Relaxed structures from a DFT study of a Ge vacancy near the interface of pseudomorphic Si0.5Ge0.5 on Si(001)

They can include metastable forms and reference structures, such as a clean host or a free molecule. Learned potentials proposed many of the starting structures, and made any amorphous part.

A periodic cell (Ge59Si180, charge -4), relaxed in r2SCAN:
239
Lattice="12.174 0 0 0 12.174 0 0 0 33.1968" pbc="T T T"
Ge 7.915 0.601 0.711
Si 11.593 1.819 0.689
Si 3.05 3.023 0.75
Si 6.678 4.27 0.69
Ge 10.349 5.472 0.683
Ge 1.837 6.671 0.736
Si 5.47 7.97 0.708
Ge 9.12 9.165 0.717
Ge 0.632 10.314 0.716
Si 4.274 11.578 0.744
Ge 0.035 0.027 2.132
Si 3.667 1.213 2.137
Ge 7.263 2.461 2.134
Ge 11.005 3.63 2.12
Si 2.425 4.818 2.135
Ge 6.085 6.116 2.076
Ge 9.795 7.321 2.149
Si 1.238 8.503 2.145
Si 4.906 9.771 2.118
Si 8.491 10.966 2.147
Si 1.877 0.62 3.537
Si 5.463 1.796 3.547
Si 0.637 4.26 3.542
Ge 4.244 5.478 3.527
Si 11.646 7.887 3.539
Ge 3.069 9.159 3.53
Si 6.698 10.372 3.537
Ge 10.33 11.562 3.53
Ge 9.141 3.054 3.555
Ge 7.912 6.74 3.553
Si 6.107 0.006 4.935
Si 0.036 6.07 4.907
Si 3.665 7.316 4.921
Si 7.312 8.577 4.926
Ge 11.011 9.709 4.933
Si 2.483 11.012 4.931
Ge 9.743 1.218 5.018
Ge 1.243 2.433 4.969
Ge 4.892 3.625 4.979
Ge 8.519 4.893 5.001
Ge 1.859 6.669 6.325
Ge 5.496 7.912 6.309
Si 4.288 11.606 6.304
Si 7.881 0.621 6.372
Si 11.595 1.824 6.403
Si 3.062 3.059 6.393
Si 6.722 4.223 6.399
Ge 10.414 5.51 6.39
Ge 9.146 9.111 6.365
Ge 0.663 10.431 6.363
Si 11.004 3.641 7.744
Ge 4.88 9.784 7.723
Si 0.035 0.053 7.821
Ge 3.681 1.219 7.779
Si 7.317 2.419 7.772
Si 2.481 4.862 7.761
Ge 6.108 6.067 7.781
Si 9.762 7.321 7.819
Ge 1.221 8.527 7.757
Ge 8.597 11.006 7.787
Si 1.845 0.632 9.202
Si 5.522 1.866 9.176
Ge 9.197 2.997 9.155
Ge 0.641 4.254 9.159
Si 4.265 5.447 9.169
Si 7.948 6.716 9.155
Ge 3.055 9.156 9.187
Ge 6.725 10.38 9.181
Si 10.435 11.572 9.221
Ge 11.569 7.975 9.262
Ge 8.531 4.879 10.534
Ge 6.161 0.072 10.619
Si 1.241 2.442 10.585
Si 4.84 3.637 10.556
Si 0.049 6.088 10.57
Ge 3.684 7.271 10.595
Ge 7.37 8.529 10.607
Si 2.415 10.978 10.554
Ge 9.891 1.199 10.692
Si 11.06 9.851 10.693
Ge 4.226 11.625 11.945
Si 8.005 0.629 12.046
Si 3.041 3.023 11.951
Ge 6.672 4.217 11.961
Ge 10.38 5.502 11.956
Si 1.834 6.635 11.973
Si 5.519 7.907 11.981
Si 9.203 9.241 11.995
Ge 11.819 1.677 12.21
Ge 0.697 10.614 12.18
Si 3.283 1.135 13.338
Ge 1.262 8.518 13.302
Ge 4.929 9.758 13.345
Si 7.233 2.386 13.388
Ge 10.927 3.631 13.379
Si 2.396 4.82 13.353
Ge 6.05 6.076 13.407
Ge 9.719 7.361 13.372
Si 8.777 11.06 13.419
Si 0.937 0.321 14.108
Ge 5.264 1.756 14.702
Ge 6.833 10.422 14.743
Si 9.047 3.034 14.763
Si 0.587 4.24 14.763
Si 4.183 5.438 14.77
Si 7.91 6.668 14.774
Ge 11.583 7.976 14.793
Ge 3.074 9.105 14.805
Si 10.698 11.68 14.784
Ge 1.111 2.225 15.942
Ge 2.225 11.091 15.947
Si 4.788 3.622 16.13
Si 8.481 4.846 16.14
Ge 9.696 1.197 16.157
Ge 12.167 6.064 16.166
Si 3.636 7.243 16.169
Ge 7.302 8.501 16.166
Si 10.94 9.806 16.185
Si 6.01 12.171 16.15
Si 2.939 2.963 17.425
Si 4.135 11.554 17.425
Si 7.825 0.597 17.521
Si 11.531 1.848 17.54
Si 6.634 4.242 17.486
Si 10.294 5.451 17.529
Si 5.43 7.886 17.532
Si 9.138 9.138 17.54
Si 0.591 10.335 17.541
Si 1.824 6.683 17.559
Si 3.604 1.196 18.838
Si 2.393 4.8 18.846
Si 4.787 9.746 18.832
Si 7.257 2.433 18.875
Si 10.915 3.646 18.908
Si 6.051 6.06 18.88
Si 9.717 7.293 18.887
Si 1.191 8.513 18.901
Si 8.469 10.954 18.885
Si 12.132 12.171 18.879
Si 1.791 0.6 20.234
Si 5.424 1.815 20.223
Si 4.215 5.437 20.225
Si 7.881 6.681 20.24
Si 6.628 10.334 20.217
Si 10.307 11.565 20.243
Si 9.084 3.035 20.252
Si 0.578 4.253 20.251
Si 11.54 7.894 20.256
Si 3.012 9.122 20.252
Si 9.7 1.209 21.613
Si 1.188 2.422 21.608
Si 4.835 3.633 21.607
Si 8.488 4.862 21.614
Si 12.152 6.075 21.621
Si 3.621 7.279 21.593
Si 7.259 8.514 21.593
Si 10.919 9.732 21.603
Si 2.402 10.953 21.608
Si 6.045 12.165 21.59
Si 7.873 0.596 22.965
Si 11.535 1.818 22.972
Si 3.012 3.035 22.974
Si 6.663 4.249 22.973
Si 10.32 5.466 22.976
Si 1.804 6.689 22.977
Si 5.445 7.893 22.963
Si 9.092 9.12 22.962
Si 0.575 10.342 22.968
Si 4.23 11.559 22.969
Si 3.628 1.211 24.337
Si 7.278 2.424 24.334
Si 10.933 3.644 24.341
Si 2.413 4.863 24.34
Si 6.061 6.077 24.337
Si 9.713 7.298 24.333
Si 1.193 8.519 24.335
Si 4.843 9.727 24.326
Si 8.492 10.946 24.331
Si 12.147 12.168 24.337
Si 1.803 0.606 25.7
Si 5.456 1.819 25.702
Si 9.108 3.032 25.702
Si 0.587 4.259 25.704
Si 4.239 5.471 25.705
Si 7.892 6.685 25.701
Si 11.542 7.909 25.7
Si 3.022 9.127 25.698
Si 6.67 10.334 25.697
Si 10.321 11.558 25.699
Si 9.723 1.21 27.068
Si 1.203 2.435 27.066
Si 4.856 3.646 27.068
Si 8.506 4.86 27.067
Si 12.157 6.087 27.069
Si 3.633 7.301 27.063
Si 7.287 8.513 27.065
Si 10.939 9.736 27.067
Si 2.42 10.956 27.062
Si 6.07 12.165 27.061
Si 7.895 0.601 28.428
Si 11.555 1.823 28.429
Si 3.032 3.043 28.433
Si 6.684 4.251 28.435
Si 10.334 5.472 28.431
Si 1.813 6.698 28.434
Si 5.462 7.903 28.427
Si 9.114 9.126 28.432
Si 0.598 10.35 28.426
Si 4.247 11.562 28.429
Si 0.005 0.004 29.797
Si 3.645 1.216 29.797
Si 7.293 2.424 29.802
Si 10.953 3.648 29.798
Si 2.433 4.873 29.798
Si 6.074 6.079 29.797
Si 9.724 7.299 29.796
Si 1.213 8.531 29.796
Si 4.862 9.733 29.787
Si 8.512 10.957 29.798
Si 11.558 7.916 31.149
Si 1.833 0.606 31.175
Si 5.463 1.827 31.171
Si 9.127 3.035 31.16
Si 0.615 4.252 31.161
Si 4.257 5.478 31.177
Si 7.896 6.694 31.163
Si 3.046 9.133 31.164
Si 6.681 10.349 31.157
Si 10.351 11.572 31.151
Si 9.77 1.221 32.525
Si 1.24 2.437 32.541
Si 4.85 3.647 32.548
Si 8.488 4.854 32.512
Si 0.009 6.091 32.495
Si 3.672 7.319 32.533
Si 7.28 8.524 32.52
Si 10.959 9.747 32.503
Si 2.477 10.961 32.538
Si 6.06 12.167 32.525

A periodic cell (Ge59Si180, charge -4), relaxed in r2SCAN:
239
Lattice="12.174 0 0 0 12.174 0 0 0 33.1968" pbc="T T T"
Ge 7.913 0.583 0.709
Si 11.592 1.809 0.69
Si 3.048 3.011 0.746
Si 6.675 4.256 0.688
Ge 10.347 5.461 0.685
Ge 1.839 6.659 0.738
Si 5.47 7.955 0.708
Ge 9.12 9.152 0.719
Ge 0.631 10.3 0.719
Si 4.271 11.562 0.745
Ge 0.029 0.01 2.132
Si 3.655 1.196 2.132
Ge 7.252 2.439 2.128
Ge 11 3.616 2.121
Si 2.423 4.8 2.136
Ge 6.08 6.097 2.077
Si 1.234 8.484 2.149
Si 4.897 9.749 2.121
Ge 9.79 7.306 2.154
Si 8.483 10.946 2.15
Si 1.87 0.594 3.539
Si 5.449 1.771 3.54
Ge 9.132 3.022 3.545
Si 0.635 4.238 3.543
Ge 4.241 5.451 3.532
Si 11.646 7.857 3.545
Ge 3.064 9.127 3.54
Si 6.688 10.34 3.539
Ge 10.324 11.537 3.531
Ge 7.907 6.711 3.556
Si 0.036 6.038 4.916
Si 3.655 7.278 4.935
Si 7.291 8.539 4.932
Ge 11.003 9.679 4.93
Si 2.474 10.982 4.933
Si 6.085 12.151 4.926
Ge 9.73 1.19 5.016
Ge 1.23 2.405 4.968
Ge 4.877 3.59 4.98
Ge 8.509 4.85 4.993
Ge 5.481 7.867 6.332
Si 4.276 11.568 6.309
Si 7.856 0.592 6.355
Si 11.585 1.785 6.403
Si 3.045 3.023 6.396
Si 6.71 4.185 6.394
Ge 10.411 5.442 6.38
Ge 1.855 6.624 6.352
Ge 9.135 9.065 6.35
Ge 0.656 10.39 6.364
Ge 4.86 9.746 7.738
Ge 8.562 10.965 7.748
Si 0.023 0.01 7.817
Ge 3.665 1.183 7.78
Si 7.294 2.381 7.767
Si 11.009 3.586 7.766
Si 2.471 4.805 7.793
Ge 6.086 6.002 7.8
Si 9.732 7.246 7.78
Ge 1.215 8.492 7.771
Ge 9.174 2.958 9.148
Si 7.941 6.654 9.147
Si 1.834 0.578 9.206
Si 5.499 1.838 9.175
Ge 0.646 4.173 9.213
Si 4.25 5.374 9.21
Ge 11.535 7.863 9.21
Ge 3.042 9.121 9.222
Ge 6.716 10.341 9.176
Si 10.394 11.519 9.17
Ge 8.535 4.834 10.55
Ge 6.119 0.036 10.594
Ge 9.821 1.126 10.647
Si 4.817 3.561 10.618
Si 0.048 6.03 10.586
Ge 3.667 7.214 10.61
Ge 7.326 8.46 10.581
Si 10.929 9.722 10.573
Si 2.417 10.963 10.593
Si 1.296 2.352 10.653
Si 7.949 0.597 12.024
Ge 6.676 4.195 11.976
Ge 10.398 5.437 11.983
Si 1.831 6.567 11.995
Si 5.5 7.863 11.98
Si 9.134 9.155 11.974
Ge 0.577 10.328 11.979
Ge 4.236 11.611 11.994
Ge 11.72 1.659 12.132
Si 3.072 2.889 12.099
Ge 1.266 8.437 13.34
Ge 4.859 9.694 13.336
Si 7.346 2.406 13.392
Ge 11.008 3.585 13.443
Si 2.449 4.771 13.39
Ge 6.057 6.061 13.417
Ge 9.715 7.31 13.381
Si 8.554 10.958 13.368
Si 3.525 1.056 13.59
Si 0.201 12.009 13.633
Si 10.373 11.513 14.737
Ge 5.465 1.849 14.755
Si 9.119 3.037 14.785
Si 0.704 4.103 14.813
Si 4.186 5.521 14.802
Si 7.905 6.667 14.79
Ge 11.578 7.908 14.804
Ge 2.957 9.375 14.811
Ge 6.697 10.404 14.759
Ge 2.103 11.851 15.511
Si 3.597 7.404 16.128
Si 6.063 0.045 16.203
Ge 9.757 1.19 16.158
Ge 1.318 2.173 16.186
Si 4.84 3.706 16.167
Si 8.517 4.859 16.155
Ge 0.045 5.985 16.172
Ge 7.293 8.516 16.173
Si 10.944 9.766 16.196
Si 0.657 10.548 17.354
Si 4.094 11.69 17.354
Si 7.892 0.617 17.541
Si 6.674 4.297 17.516
Si 10.324 5.468 17.541
Si 1.842 6.762 17.544
Si 5.405 7.954 17.525
Si 9.136 9.15 17.549
Si 11.573 1.861 17.576
Si 3.046 3.094 17.564
Si 1.206 8.67 18.777
Si 4.776 9.859 18.775
Si 12.14 0.012 18.895
Si 3.672 1.253 18.885
Si 7.288 2.463 18.887
Si 10.93 3.67 18.919
Si 2.44 4.928 18.9
Si 6.064 6.13 18.881
Si 9.741 7.321 18.887
Si 8.503 10.975 18.904
Si 1.817 0.645 20.227
Si 0.603 4.303 20.248
Si 7.899 6.73 20.242
Si 11.589 7.979 20.195
Si 3.018 9.193 20.199
Si 6.626 10.386 20.195
Si 5.472 1.86 20.266
Si 9.103 3.072 20.268
Si 4.258 5.516 20.268
Si 10.327 11.594 20.268
Si 6.076 0.023 21.608
Si 9.715 1.243 21.627
Si 1.209 2.464 21.603
Si 4.865 3.687 21.627
Si 8.499 4.906 21.618
Si 0 6.146 21.585
Si 3.636 7.365 21.587
Si 7.267 8.567 21.582
Si 10.942 9.761 21.606
Si 2.421 10.996 21.598
Si 7.896 0.626 22.985
Si 11.556 1.857 22.97
Si 3.031 3.072 22.974
Si 6.684 4.295 22.991
Si 10.344 5.521 22.957
Si 1.821 6.735 22.961
Si 5.46 7.948 22.965
Si 9.105 9.157 22.956
Si 0.599 10.376 22.965
Si 4.247 11.592 22.969
Si 12.164 0.025 24.333
Si 3.642 1.242 24.335
Si 7.291 2.457 24.343
Si 10.949 3.687 24.327
Si 2.425 4.902 24.329
Si 6.07 6.121 24.34
Si 9.719 7.332 24.329
Si 1.206 8.55 24.334
Si 4.861 9.767 24.336
Si 8.513 10.974 24.34
Si 1.818 0.631 25.699
Si 5.468 1.844 25.705
Si 9.127 3.064 25.697
Si 0.601 4.288 25.697
Si 4.249 5.498 25.702
Si 7.903 6.714 25.704
Si 11.552 7.937 25.696
Si 3.036 9.15 25.699
Si 6.688 10.363 25.704
Si 10.342 11.582 25.703
Si 6.08 0.014 27.066
Si 9.736 1.235 27.065
Si 1.211 2.458 27.062
Si 4.861 3.668 27.067
Si 8.512 4.881 27.066
Si 12.162 6.109 27.064
Si 3.64 7.321 27.065
Si 7.297 8.535 27.071
Si 10.949 9.757 27.07
Si 2.429 10.976 27.062
Si 7.908 0.618 28.428
Si 11.565 1.839 28.429
Si 3.039 3.056 28.432
Si 6.691 4.264 28.433
Si 10.341 5.486 28.43
Si 1.818 6.712 28.432
Si 5.47 7.915 28.428
Si 9.124 9.141 28.436
Si 0.609 10.363 28.428
Si 4.256 11.575 28.429
Si 0.009 0.013 29.796
Si 3.647 1.224 29.796
Si 7.296 2.433 29.802
Si 10.955 3.658 29.799
Si 2.433 4.882 29.797
Si 6.077 6.086 29.797
Si 9.729 7.307 29.798
Si 1.216 8.539 29.798
Si 4.865 9.741 29.787
Si 8.517 10.968 29.8
Si 1.836 0.606 31.175
Si 5.468 1.825 31.17
Si 9.13 3.036 31.161
Si 0.617 4.254 31.161
Si 4.258 5.478 31.175
Si 7.899 6.695 31.164
Si 11.562 7.917 31.152
Si 3.05 9.133 31.165
Si 6.685 10.349 31.157
Si 10.357 11.573 31.153
Si 9.768 1.217 32.526
Si 1.236 2.433 32.54
Si 4.847 3.641 32.545
Si 8.486 4.851 32.514
Si 0.008 6.087 32.498
Si 3.671 7.314 32.533
Si 7.279 8.52 32.521
Si 10.958 9.743 32.505
Si 2.474 10.955 32.539
Si 6.057 12.159 32.525

A periodic cell (Ge59Si180, charge -4), relaxed in r2SCAN:
239
Lattice="12.174 0 0 0 12.174 0 0 0 33.1968" pbc="T T T"
Ge 7.897 0.592 0.712
Si 11.575 1.816 0.694
Si 3.033 3.023 0.747
Si 6.662 4.265 0.688
Ge 10.333 5.47 0.688
Ge 1.82 6.673 0.739
Si 5.454 7.967 0.707
Ge 9.104 9.161 0.723
Ge 0.615 10.312 0.721
Si 4.257 11.574 0.744
Ge 0 0.018 2.139
Si 3.63 1.205 2.133
Ge 7.228 2.448 2.13
Ge 10.971 3.621 2.125
Si 2.394 4.813 2.133
Ge 6.053 6.105 2.073
Si 4.873 9.762 2.119
Ge 9.763 7.312 2.157
Si 1.204 8.497 2.154
Si 8.456 10.953 2.155
Si 1.84 0.614 3.539
Si 5.421 1.788 3.54
Si 0.603 4.254 3.541
Ge 4.207 5.473 3.525
Ge 3.035 9.151 3.536
Si 6.657 10.354 3.544
Ge 10.289 11.553 3.54
Ge 9.097 3.037 3.553
Ge 7.873 6.723 3.555
Si 11.608 7.882 3.552
Si 12.168 6.056 4.91
Si 3.621 7.302 4.927
Si 7.25 8.546 4.934
Ge 10.948 9.697 4.95
Si 2.434 11.002 4.934
Si 6.047 12.167 4.927
Ge 9.683 1.204 5.029
Ge 1.191 2.423 4.97
Ge 4.83 3.611 4.97
Ge 8.455 4.862 5
Ge 1.817 6.653 6.332
Ge 5.442 7.876 6.337
Si 4.235 11.594 6.308
Si 7.802 0.613 6.372
Si 11.54 1.813 6.404
Si 3.006 3.045 6.396
Si 6.643 4.204 6.399
Ge 10.359 5.475 6.368
Ge 9.067 9.094 6.376
Ge 0.609 10.418 6.365
Si 10.946 3.624 7.748
Ge 4.828 9.769 7.725
Si 12.145 0.039 7.819
Ge 3.616 1.204 7.784
Si 7.2 2.4 7.777
Si 2.432 4.843 7.773
Ge 6.022 6.01 7.823
Si 9.68 7.267 7.787
Ge 1.172 8.512 7.756
Ge 8.473 10.991 7.792
Ge 9.084 3.013 9.105
Si 1.782 0.611 9.205
Si 5.419 1.845 9.23
Ge 0.592 4.241 9.164
Si 4.187 5.366 9.244
Si 7.883 6.677 9.156
Ge 11.493 7.901 9.2
Ge 3.013 9.138 9.185
Ge 6.608 10.398 9.247
Si 10.333 11.553 9.169
Ge 9.668 1.178 10.584
Si 1.224 2.438 10.589
Ge 8.451 4.848 10.559
Si 0.005 6.073 10.578
Ge 3.641 7.253 10.593
Ge 7.291 8.495 10.585
Si 10.898 9.758 10.57
Si 2.413 10.975 10.553
Ge 5.94 0.062 10.737
Si 4.684 3.533 10.691
Ge 0.579 10.39 11.928
Ge 11.569 1.789 11.962
Ge 6.592 4.168 11.994
Ge 10.338 5.474 11.958
Si 1.805 6.639 11.976
Si 5.479 7.877 11.982
Si 9.116 9.194 11.967
Si 7.866 0.617 12.051
Si 2.897 2.837 12.19
Ge 3.98 11.718 12.203
Ge 1.264 8.516 13.331
Ge 4.91 9.749 13.316
Si 0.331 0.106 13.363
Si 7.155 2.358 13.447
Ge 10.919 3.631 13.417
Si 2.392 4.832 13.352
Ge 6.039 6.065 13.418
Ge 9.703 7.349 13.363
Si 8.664 11.022 13.367
Si 2.67 0.944 14.001
Si 10.575 11.638 14.687
Ge 5.163 1.718 14.771
Si 9.024 3.032 14.763
Si 0.625 4.26 14.774
Si 4.193 5.427 14.792
Si 7.912 6.666 14.777
Ge 11.579 7.968 14.779
Ge 3.111 9.117 14.811
Ge 6.788 10.418 14.751
Ge 1.436 2.33 15.928
Ge 2.542 11.216 15.923
Ge 9.807 1.227 16.12
Si 8.535 4.865 16.148
Si 11.028 9.841 16.14
Si 6.121 0.038 16.189
Si 4.885 3.649 16.169
Ge 0.032 6.082 16.17
Si 3.679 7.253 16.172
Ge 7.355 8.52 16.164
Si 11.72 1.845 17.427
Si 0.732 10.447 17.42
Si 7.96 0.607 17.521
Si 3.077 3.072 17.527
Si 6.715 4.275 17.51
Si 10.354 5.467 17.53
Si 5.491 7.902 17.537
Si 9.22 9.172 17.518
Si 4.311 11.56 17.522
Si 1.877 6.709 17.56
Si 0.064 0.029 18.84
Si 11.032 3.632 18.841
Si 1.272 8.594 18.831
Si 3.705 1.231 18.869
Si 7.352 2.445 18.869
Si 2.473 4.874 18.908
Si 6.127 6.09 18.896
Si 9.791 7.324 18.873
Si 4.898 9.743 18.888
Si 8.566 10.967 18.891
Si 1.875 0.626 20.232
Si 5.523 1.837 20.239
Si 9.194 3.045 20.218
Si 0.642 4.272 20.25
Si 7.96 6.717 20.242
Si 11.629 7.944 20.216
Si 3.077 9.145 20.248
Si 6.734 10.347 20.244
Si 10.41 11.586 20.223
Si 4.302 5.485 20.262
Si 6.125 0.006 21.602
Si 9.782 1.224 21.598
Si 1.254 2.441 21.606
Si 4.914 3.655 21.614
Si 8.575 4.875 21.588
Si 0.041 6.111 21.596
Si 3.684 7.316 21.613
Si 7.343 8.53 21.616
Si 10.999 9.754 21.594
Si 2.468 10.973 21.607
Si 7.952 0.614 22.963
Si 11.601 1.835 22.97
Si 3.079 3.05 22.971
Si 6.744 4.271 22.964
Si 10.388 5.497 22.962
Si 1.86 6.704 22.975
Si 5.511 7.923 22.974
Si 9.173 9.143 22.968
Si 0.643 10.358 22.97
Si 4.296 11.576 22.969
Si 0.024 0.006 24.337
Si 3.68 1.223 24.336
Si 7.339 2.44 24.33
Si 10.987 3.664 24.331
Si 2.462 4.873 24.336
Si 6.118 6.091 24.333
Si 9.769 7.313 24.335
Si 1.243 8.529 24.336
Si 4.897 9.747 24.336
Si 8.552 10.963 24.335
Si 1.851 0.618 25.7
Si 5.508 1.834 25.696
Si 9.16 3.051 25.698
Si 0.634 4.27 25.703
Si 4.288 5.482 25.699
Si 7.94 6.703 25.701
Si 11.59 7.921 25.705
Si 3.068 9.138 25.699
Si 6.722 10.354 25.7
Si 10.372 11.572 25.705
Si 6.104 0.004 27.062
Si 9.757 1.223 27.068
Si 1.235 2.442 27.066
Si 4.889 3.653 27.065
Si 8.539 4.87 27.066
Si 0.016 6.092 27.07
Si 3.667 7.306 27.061
Si 7.32 8.524 27.066
Si 10.971 9.743 27.07
Si 2.451 10.962 27.063
Si 7.925 0.614 28.429
Si 11.582 1.832 28.432
Si 3.06 3.05 28.431
Si 6.71 4.261 28.433
Si 10.361 5.48 28.433
Si 1.841 6.704 28.434
Si 5.489 7.911 28.426
Si 9.14 9.135 28.435
Si 0.625 10.358 28.43
Si 4.274 11.571 28.427
Si 0.015 0.006 29.8
Si 3.655 1.218 29.796
Si 7.304 2.429 29.803
Si 10.963 3.651 29.801
Si 2.444 4.875 29.799
Si 6.085 6.082 29.797
Si 9.735 7.302 29.798
Si 1.223 8.532 29.797
Si 4.872 9.736 29.786
Si 8.523 10.961 29.799
Si 1.838 0.609 31.176
Si 5.469 1.829 31.17
Si 9.132 3.038 31.163
Si 0.62 4.256 31.163
Si 4.262 5.482 31.177
Si 7.901 6.698 31.164
Si 11.563 7.919 31.152
Si 3.051 9.137 31.164
Si 6.686 10.351 31.156
Si 10.356 11.574 31.154
Si 9.758 1.217 32.529
Si 1.226 2.434 32.544
Si 4.839 3.644 32.546
Si 8.478 4.853 32.514
Si 12.172 6.089 32.499
Si 3.66 7.317 32.534
Si 7.27 8.522 32.522
Si 10.947 9.743 32.508
Si 2.465 10.958 32.54
Si 6.048 12.162 32.523
